Relaxed structures: Fm-3m Ag(110) on F-43m LiZnP(110)

6 cells of Ag(110) on 3 of LiZnP(110), with [1-11] along [1-1-2]; the film is strained by −1.5% and −1.5% in the plane and +1.6% along its normal. The learned potential PET-MAD placed the film on the substrate, for up to three pairs of terminations. DFT then relaxed up to 6 Å on each side of the interface, with the rest of the substrate held and the rest of the film rigid, and the same atoms of each slab alone.

The interface (Ag48Li33P33Zn33), relaxed in r2SCAN+rVV10:
147
Lattice="4.023 5.6894 0 -8.0461 5.6894 0 0 0 46.08" pbc="T T F"
Li -4.021 5.625 6.765
Li 0.002 5.625 6.765
Li -4.021 11.315 6.765
P -6.033 7.103 6.956
P -2.01 7.103 6.956
P 2.013 7.103 6.956
Zn 0 2.505 7.398
Zn -4.023 8.194 7.398
Zn 0 8.194 7.398
P -4.022 4.304 8.951
P 0.001 4.304 8.951
Zn -6.033 5.736 8.952
Zn -2.01 5.736 8.952
Zn 2.013 5.736 8.952
P -4.022 9.994 8.951
Li -2.011 2.892 9.054
Li 2.012 2.892 9.054
Li -2.011 8.582 9.054
Zn 0 2.832 11.001
Li -4.021 5.682 10.992
Li 0.002 5.682 10.992
P -6.034 7.106 11.008
P -2.011 7.106 11.008
P 2.012 7.106 11.008
Zn -4.023 8.521 11.001
Zn 0 8.521 11.001
Li -4.021 11.372 10.992
Li -2.011 2.845 12.997
Li 2.012 2.845 12.997
P -4.023 4.267 12.997
P 0 4.267 12.997
Zn -6.034 5.689 12.997
Zn -2.011 5.689 12.997
Zn 2.012 5.689 12.997
Li -2.011 8.534 12.997
P -4.023 9.957 12.997
Li 0 0 15.008
P -2.012 1.422 15.008
Zn -4.023 2.845 15.008
Zn 0 2.845 15.008
Li -4.023 5.689 15.008
Li 0 5.689 15.008
P -6.035 7.112 15.008
P -2.011 7.112 15.008
Zn -4.023 8.534 15.008
Li -2.011 2.845 17.02
Li 2.011 2.845 17.02
P -4.023 4.267 17.02
P 0 4.267 17.02
Zn -6.034 5.689 17.02
Zn -2.011 5.689 17.02
Zn 2.012 5.689 17.02
Li -2.011 8.534 17.02
P -4.023 9.957 17.02
Li 0 0 19.031
P -2.011 1.422 19.031
Zn -4.023 2.845 19.031
Zn 0 2.845 19.031
Li -4.023 5.689 19.031
Li 0 5.689 19.031
P -6.035 7.112 19.031
P -2.011 7.112 19.031
Zn -4.023 8.534 19.031
Li -2.011 2.845 21.043
Li 2.012 2.845 21.043
P -4.023 4.267 21.043
P 0 4.267 21.043
Zn -6.034 5.689 21.043
Zn -2.011 5.689 21.043
Zn 2.012 5.689 21.043
Li -2.011 8.534 21.043
P -4.023 9.957 21.043
P -2.008 1.421 23.043
Zn 0 2.831 23.023
Li -0.002 5.715 23.024
P -6.039 7.105 23.039
Zn -4.017 8.526 23.048
Zn -4.034 2.857 23.056
Li -4.026 5.694 23.052
P -2.014 7.114 23.052
Li -4.024 11.37 23.051
Li -2.078 2.889 25.018
P -0.001 4.294 25.003
Zn -6.048 5.665 25.046
Li -6.011 8.549 25.012
P -4.042 4.287 25.065
Zn -2.044 5.703 25.075
Zn 2.055 5.698 25.063
Li -1.961 8.5 25.095
P -4.007 9.944 25.068
Zn -0.011 2.659 26.689
Zn -4.022 8.352 26.888
P -2.006 1.471 27.003
Li 0.073 5.665 26.982
P -6.101 7.095 27.027
P -1.981 7.054 27.136
Zn -0.033 8.542 27.147
Li -4.075 5.656 27.162
Li -4.077 11.079 27.398
Ag -1.48 5.413 29.112
Ag -2.654 9.139 29.057
Ag -0.016 1.727 29.208
Ag 1.366 6.327 29.25
Ag -5.397 8.368 29.157
Ag -4.056 4.32 29.319
Ag 0.597 4.054 30.591
Ag 3.408 4.907 30.56
Ag -6.058 5.877 30.558
Ag -3.419 6.824 30.647
Ag -2.016 3.046 30.66
Ag -0.69 7.699 30.675
Ag -0.011 1.596 32.07
Ag -4.058 4.454 32.122
Ag -1.383 5.402 32.101
Ag 1.351 6.331 32.099
Ag -5.419 8.268 32.057
Ag -2.695 9.189 32.063
Ag 3.335 4.916 33.536
Ag -6.064 5.877 33.537
Ag -2.031 3.026 33.557
Ag 0.644 3.971 33.554
Ag -3.391 6.844 33.556
Ag -0.685 7.762 33.557
Ag -0.024 1.606 35.014
Ag -4.047 4.451 35.014
Ag -1.365 5.399 35.014
Ag 1.317 6.348 35.014
Ag -5.388 8.244 35.014
Ag -2.706 9.192 35.014
Ag -2.033 3.03 36.466
Ag 0.649 3.978 36.466
Ag 3.331 4.927 36.466
Ag -6.056 5.875 36.466
Ag -3.374 6.823 36.466
Ag -0.692 7.771 36.466
Ag -0.024 1.608 37.974
Ag -4.048 4.452 37.974
Ag -1.365 5.401 37.974
Ag 1.317 6.349 37.974
Ag -5.389 8.245 37.974
Ag -2.707 9.194 37.974
Ag -2.038 3.03 39.336
Ag 0.644 3.978 39.336
Ag 3.326 4.926 39.336
Ag -6.061 5.874 39.336
Ag -3.379 6.823 39.336
Ag -0.697 7.771 39.336

The strained slab of Fm-3m Ag(110) alone (Ag48), relaxed in r2SCAN+rVV10:
48
Lattice="4.023 5.6894 0 -8.0461 5.6894 0 0 0 24" pbc="T T F"
Ag -0.024 1.605 6.942
Ag -4.049 4.452 6.94
Ag -1.364 5.395 6.942
Ag 1.318 6.344 6.94
Ag -5.388 8.242 6.942
Ag -2.708 9.194 6.94
Ag -2.035 3.027 8.305
Ag 0.648 3.975 8.308
Ag 3.329 4.923 8.308
Ag -6.057 5.873 8.306
Ag -3.373 6.822 8.305
Ag -0.694 7.768 8.299
Ag -0.023 1.603 9.819
Ag -4.044 4.447 9.818
Ag -1.364 5.398 9.819
Ag 1.318 6.347 9.818
Ag -5.386 8.24 9.822
Ag -2.705 9.189 9.819
Ag -2.036 3.025 11.268
Ag 0.646 3.973 11.269
Ag 3.327 4.921 11.268
Ag -6.06 5.868 11.267
Ag -3.378 6.816 11.267
Ag -0.697 7.766 11.269
Ag -0.027 1.6 12.738
Ag -4.05 4.444 12.738
Ag -1.368 5.393 12.738
Ag 1.314 6.341 12.738
Ag -5.391 8.237 12.738
Ag -2.709 9.185 12.738
Ag -2.036 3.023 14.19
Ag 0.646 3.972 14.19
Ag 3.328 4.92 14.19
Ag -6.059 5.868 14.19
Ag -3.377 6.816 14.19
Ag -0.695 7.765 14.19
Ag -0.028 1.601 15.699
Ag -4.051 4.446 15.699
Ag -1.369 5.394 15.699
Ag 1.313 6.342 15.699
Ag -5.392 8.239 15.699
Ag -2.71 9.187 15.699
Ag -2.041 3.023 17.06
Ag 0.641 3.971 17.06
Ag 3.323 4.919 17.06
Ag -6.064 5.868 17.06
Ag -3.382 6.816 17.06
Ag -0.7 7.764 17.06
